Relaxed structures: amorphous Fe43B30Co22Ta5

A learned potential made each cell by melting and quenching, and DFT then relaxed it at 0 K.

A cell of the glass, with its volume free (B29Co22Fe42Ta5), relaxed in r2SCAN:
98
Lattice="9.8918 0 0 0 9.8918 0 0 0 9.8918" pbc="T T T"
B 7.82 0.159 0.204
Co 3.281 4.854 0.191
B 3.76 9.006 0.334
Fe 8.892 5.714 0.616
B 0.544 7.234 0.593
B 0.681 9.173 0.734
Fe 7.12 1.974 1.025
Fe 5.13 3.499 1.124
B 6.753 5.124 1.061
Fe 8.816 8.356 1.142
Fe 2.352 0.237 1.161
Fe 9.231 3.449 1.163
Fe 4.69 0.956 1.425
Fe 9.579 1.051 1.44
Fe 1.169 5.019 1.64
Ta 2.354 2.673 1.857
Co 5.059 5.932 1.887
Ta 2.532 7.335 1.859
Co 4.882 8.458 1.874
Fe 6.965 9.525 2.098
B 3.269 4.89 2.19
B 0.196 6.788 2.287
Fe 7.442 6.721 2.549
B 8.271 2.443 2.739
Fe 7.309 4.338 2.899
B 9.294 5.274 2.904
Fe 0.657 8.978 2.914
Co 6.327 1.966 3.133
B 1.039 1.153 3.241
B 8.544 8.741 3.176
Fe 2.945 0.046 3.326
B 4.244 1.611 3.443
Fe 0.213 3.212 3.452
Fe 4.567 3.722 3.465
B 2.487 4.161 3.607
Co 8.682 0.798 3.759
Co 5.681 7.503 3.816
B 3.844 8.198 3.795
B 5.687 5.538 3.859
Co 3.598 6.048 3.874
Co 5.321 9.827 3.985
Co 9.211 7.101 4.065
Fe 1.248 5.669 4.185
Fe 2.515 2.199 4.542
B 1.458 0.182 4.72
Fe 1.97 7.968 4.806
Co 7.392 8.871 4.809
B 6.883 0.955 4.963
Fe 7.87 2.819 4.952
Fe 9.176 4.816 5.126
Co 5.173 2.099 5.205
Fe 7.241 6.228 5.295
Co 0.31 1.691 5.428
B 1.023 3.627 5.446
Fe 9.661 8.974 5.401
Fe 5.703 4.362 5.611
Fe 3.199 4.209 5.674
B 5.67 8.46 5.674
Ta 3.593 0.062 5.845
B 2.751 6.228 5.755
Co 4.768 6.602 5.786
B 9.38 6.718 5.968
B 7.626 4.423 6.513
Fe 8.341 0.839 6.56
Co 5.958 0.329 6.801
Fe 1.228 5.256 6.844
Co 1.354 9.806 7.004
Fe 1.921 2.446 7.108
Co 6.807 2.661 7.129
Co 9.376 3.375 7.12
Fe 4.308 2.523 7.205
Fe 2.793 7.724 7.18
Ta 7.627 8.142 7.237
Fe 0.423 7.667 7.415
B 0.134 1.451 7.588
Co 5.086 8.083 7.615
Fe 3.818 5.578 7.654
Fe 6.198 5.667 7.658
Fe 8.692 5.738 7.753
B 2.919 3.889 8.216
B 7.285 0.508 8.388
Fe 3.586 0.23 8.463
Fe 9.323 9.501 8.768
B 4.742 3.885 8.858
Co 5.719 1.905 9.045
Fe 8.594 2.031 9.02
B 9.084 4.133 9.041
Co 1.482 6.085 9.105
B 9.17 7.318 9.115
Fe 7.079 4.068 9.233
Fe 1.902 8.472 9.239
Co 1.217 1.147 9.269
Fe 1.108 3.569 9.255
Co 3.326 2.357 9.479
Fe 4.092 7.151 9.504
Fe 5.786 9.472 9.508
B 5.35 5.31 9.691
Ta 6.783 7.16 9.841

A cell of the glass, with its volume free (B31Co22Fe44Ta5), relaxed in r2SCAN:
102
Lattice="10.0181 0 0 0 10.0181 0 0 0 10.0181" pbc="T T T"
Co 3.572 8.007 0.124
B 6.122 0.471 0.342
Fe 8.106 1.284 0.289
B 8.14 6.922 0.41
Fe 6.033 2.548 0.52
B 0.246 4.253 0.527
B 5.579 7.367 0.462
Fe 7.429 8.82 0.68
B 2.693 2.137 0.821
Ta 6.493 5.16 0.763
Co 0.407 2.211 0.969
Co 8.42 3.614 1.001
B 0.715 9.992 0.988
Fe 9.968 7.867 1.063
Fe 2.185 4.082 1.332
B 1.957 7.942 1.251
Co 2.825 9.958 1.31
Fe 4.029 6.094 1.525
Co 5.156 8.97 1.583
B 4.698 4.03 1.708
Fe 9.188 5.812 1.773
Co 4.09 2.259 2.22
Fe 9.022 9.863 2.256
B 6.285 3.181 2.403
Fe 7.008 7.139 2.404
B 3.291 8.063 2.493
Fe 6.103 0.837 2.63
Fe 8.355 2.118 2.619
Co 1.647 6.366 2.552
Co 0.314 3.953 2.862
Ta 1.606 1.589 2.96
Co 1.478 9.094 3.107
Fe 7.924 4.484 3.333
Co 3.807 -0.001 3.426
Fe 2.928 4.274 3.486
Fe 9.764 7.779 3.47
Ta 5.418 4.957 3.603
B 3.514 6.395 3.552
B 9.963 5.784 3.76
B 8.322 6.454 3.919
Fe 5.137 7.987 3.863
B 7.742 0.752 4.092
Fe 7.618 8.662 4.226
Fe 6.634 2.564 4.507
Co 9.084 2.439 4.736
Fe 2.849 7.923 4.723
Co 9.63 10 4.73
Ta 4.013 2.133 4.845
Fe 1.349 3.203 4.947
Fe 1.676 5.773 4.993
Co 5.882 0.12 5.058
B 4.413 6.398 5.2
Fe 6.653 6.479 5.158
B 7.188 4.4 5.285
B 0.96 8.467 5.284
B 3.885 9.652 5.327
Fe 1.864 0.625 5.39
Fe 9.291 4.682 5.4
Fe 9.335 7.158 5.76
B 3.108 4.027 5.905
Co 5.244 4.408 6.034
Fe 7.859 0.816 6.253
B 5.74 2.295 6.43
B 2.296 2.56 6.636
Fe 4.844 8.098 6.664
Fe 7.327 8.177 6.684
Fe 0.186 2.079 6.799
Fe 2.541 8.895 6.777
Fe 7.677 3.17 6.891
Fe 3.423 5.889 6.964
Fe 4.367 0.6 7.09
Fe 7.734 5.616 7.09
B 5.654 6.112 7.124
Co 1.302 7.078 7.081
Fe 0.014 9.372 7.051
B 6.197 9.834 7.132
Co 1.405 4.449 7.176
B 9.404 4.275 7.402
B 9.851 5.908 7.549
Co 4.03 2.933 7.601
Fe 2.188 0.906 7.893
B 8.399 1.678 8.159
B 3.01 7.52 8.259
Fe 6.269 1.619 8.35
Co 5.991 4.341 8.395
B 3.5 9.272 8.533
Fe 7.847 9.705 8.464
Co 9.221 7.63 8.619
Fe 6.844 7.026 8.765
Co 0.073 0.861 8.94
Co 9.49 3.147 8.91
Fe 1.855 2.963 9.013
Fe 4.591 6.211 8.993
Fe 5.515 9.058 8.982
B 7.495 3.235 9.2
Fe 1.458 8.813 9.229
Co 8.82 5.362 9.329
Ta 1.64 6.037 9.588
Fe 4.117 1.026 9.665
Fe 4.05 3.81 9.817
B 1.782 0.965 9.957
B 9.334 9.41 9.974

A cell of the glass, with its volume free (B29Co22Fe42Ta5), relaxed in r2SCAN:
98
Lattice="9.909 0 0 0 9.909 0 0 0 9.909" pbc="T T T"
Fe 9.665 0.135 0.035
Fe 2.517 3.505 0.116
Fe 3.286 5.963 0.206
Fe 7.212 3.536 0.322
Fe 6.21 8.057 0.286
Fe 8.058 5.915 0.366
Fe 0.208 2.683 0.708
Fe 3.476 8.656 0.796
B 5.244 9.851 0.949
Fe 0.93 5.235 1.024
Fe 9.6 7.656 1.115
B 8.08 9.079 1.079
B 1.296 8.963 1.159
Fe 1.799 1.084 1.443
Fe 4.858 4.157 1.36
Co 8.265 1.528 1.505
Co 5.631 1.94 1.51
B 3.498 2.386 1.72
B 6.644 5.156 1.83
Fe 8.813 4.102 1.943
Co 4.808 6.67 1.873
B 9.311 6.036 2.259
Fe 1.919 7.224 2.275
B 5.199 8.578 2.279
Fe 6.737 9.826 2.421
Co 4.065 0.485 2.49
Co 3.002 5.06 2.512
Co 1.77 3.161 2.598
B 2.208 9.371 2.685
Ta 7.345 7.297 2.78
Ta 9.668 9.622 2.89
Co 6.94 3.051 3.052
Fe 4.404 2.959 3.449
Co 9.585 2.334 3.452
B 7.902 1.171 3.623
Co 5.532 5.115 3.581
Fe 0.593 4.899 3.682
Co 9.788 7.214 3.737
Co 3.704 8.313 3.657
B 4.03 6.34 3.775
Fe 2.428 1.292 4.064
Co 8.045 4.906 4.059
Ta 5.642 1.032 4.509
Fe 2.236 6.445 4.582
B 1.163 2.964 4.733
Fe 1.558 8.782 4.67
Co 5.779 8.001 4.838
Fe 2.984 4.171 4.871
B 9.427 3.582 5.061
B 6.524 5.945 5.107
Fe 7.687 9.549 5.163
Fe 7.865 2.321 5.339
Co 8.095 7.083 5.338
B 9.528 8.613 5.295
Fe 0.136 0.887 5.398
B 3.988 2.407 5.445
Fe 5.75 3.708 5.605
Co 3.852 9.768 5.676
Fe 4.52 6.056 5.969
Co 0.515 6.812 6.074
B 1.975 0.094 6.174
Fe 0.978 4.452 6.269
Fe 2.244 2.092 6.422
Fe 8.115 4.662 6.375
B 2.479 5.773 6.483
B 4.641 8.107 6.483
B 6.726 1.275 6.663
Fe 2.62 7.839 6.681
B 8.655 8.283 6.846
Co 9.67 2.656 7.026
Co 4.818 1.755 7.177
Fe 3.619 4.134 7.347
Fe 5.894 9.436 7.305
Fe 8.527 0.551 7.386
Ta 6.608 6.926 7.359
Fe 0.635 9.123 7.495
B 5.894 4.566 7.595
Co 9.021 6.323 7.748
Co 7.26 2.889 7.793
B 1.599 3.416 8.003
B 3.295 6.219 7.971
Fe 3.136 9.865 7.986
B 3.12 2.323 8.304
B 7.391 4.926 8.444
Fe 1.528 5.44 8.385
Co 4.405 7.683 8.464
Co 1.214 1.593 8.753
Fe 9.428 4.202 8.881
Fe 8.37 8.32 8.939
B 8.898 1.993 8.987
Fe 5.036 3.19 9.086
B 4.902 9.485 9.185
Fe 1.633 7.701 9.302
Ta 6.862 0.814 9.414
B 0.009 6.417 9.453
Fe 5.656 5.664 9.555
B 1.874 9.784 9.607
Fe 3.782 1.223 9.896

A cell of the glass, with its volume free (B31Co22Fe44Ta5), relaxed in r2SCAN:
102
Lattice="10.0205 0 0 0 10.0205 0 0 0 10.0205" pbc="T T T"
Fe 7.105 4.852 0.079
B 4.133 8.616 0.06
B 8.562 6.634 0.195
Co 1.406 4.372 0.266
B 2.491 6.124 0.365
Co 4.465 6.639 0.385
Fe 6.696 7.589 0.428
B 4.972 4.619 0.644
Fe 1.313 2.073 0.956
Fe 3.58 2.985 0.952
Fe 3.486 0.519 1.05
B 8.033 2.167 1.085
Co 0.673 9.614 1.086
Fe 5.908 2.077 1.173
Fe 9.503 5.268 1.328
B 9.609 3.162 1.386
B 1.434 5.893 1.756
B 7.777 6.212 1.783
Ta 2.559 7.959 1.928
Ta 7.731 9.864 1.927
Co 3.371 5.136 1.953
Fe 9.192 7.7 2.029
Co 5.164 8.481 1.974
B 5.443 0.417 2.229
Fe 7.81 3.878 2.211
Fe 5.926 5.764 2.158
Co 9.514 1.508 2.588
B 2.374 2.331 2.677
Fe 5.202 3.677 2.713
Fe 1.048 3.936 2.726
B 4.326 6.741 2.79
B 0.016 9.42 3.013
B 3.914 9.634 3.043
Fe 1.908 0.387 3.075
B 0.358 5.997 3.117
Fe 4.156 1.633 3.286
Co 6.912 1.928 3.419
Fe 6.972 7.558 3.676
Fe 8.425 5.658 3.793
Co 2.25 6.29 3.931
Fe 3.111 3.562 4.253
Fe 9.832 7.622 4.32
Co 4.257 7.986 4.26
Fe 8.932 3.085 4.358
Fe 4.54 5.422 4.397
Fe 8.392 0.087 4.535
B 0.447 0.23 4.533
Co 1.171 2.223 4.48
Fe 6.614 4.271 4.542
Ta 5.786 9.982 4.585
B 3.401 0.157 4.656
B 5.236 2.712 4.667
Fe 1.979 8.628 4.707
Co 0.532 4.914 4.985
B 2.589 4.937 5.612
B 8.257 4.642 5.7
B 1.177 7.01 5.876
B 5.557 8.053 5.881
Fe 4.078 1.623 6.014
Co 9.641 1.412 6.102
Ta 6.994 2.172 6.223
Fe 6.522 6.101 6.155
Co 7.521 8.346 6.191
Fe 0.03 8.94 6.253
Co 1.874 0.586 6.368
Fe 9.14 6.398 6.424
Fe 3.857 9.205 6.425
Co 1.988 3.21 6.52
Ta 3.715 6.691 6.451
Fe 4.663 3.953 6.566
Fe 9.654 3.713 6.892
B 1.975 8.399 6.882
Co 5.976 0.063 7.263
Fe 1.51 5.523 7.342
Fe 8.425 0.184 7.702
Co 7.45 4.267 7.679
B 0.665 7.361 7.682
B 5.053 1.82 7.81
B 8.979 8.1 7.787
B 8.68 2.226 7.882
Fe 0.72 1.748 8.206
Fe 5.244 8.024 8.209
Co 7.534 6.755 8.335
B 1.173 3.786 8.4
Fe 5.405 5.705 8.425
B 7.166 8.743 8.395
Fe 0.819 9.291 8.495
Co 3.69 0.072 8.596
Co 2.97 2.381 8.607
Fe 9.548 5.507 8.714
Fe 2.809 7.505 8.759
Fe 3.225 4.817 8.858
Co 5.275 3.472 9.018
Fe 7.029 1.948 9.093
Co 9.235 3.352 9.481
B 1.854 0.709 9.581
B 4.727 1.604 9.564
Fe 8.709 8.675 9.764
Fe 9.224 0.965 9.887
B 2.335 9.106 9.936
Fe 5.899 9.875 9.895
Fe 0.719 7.156 10.013
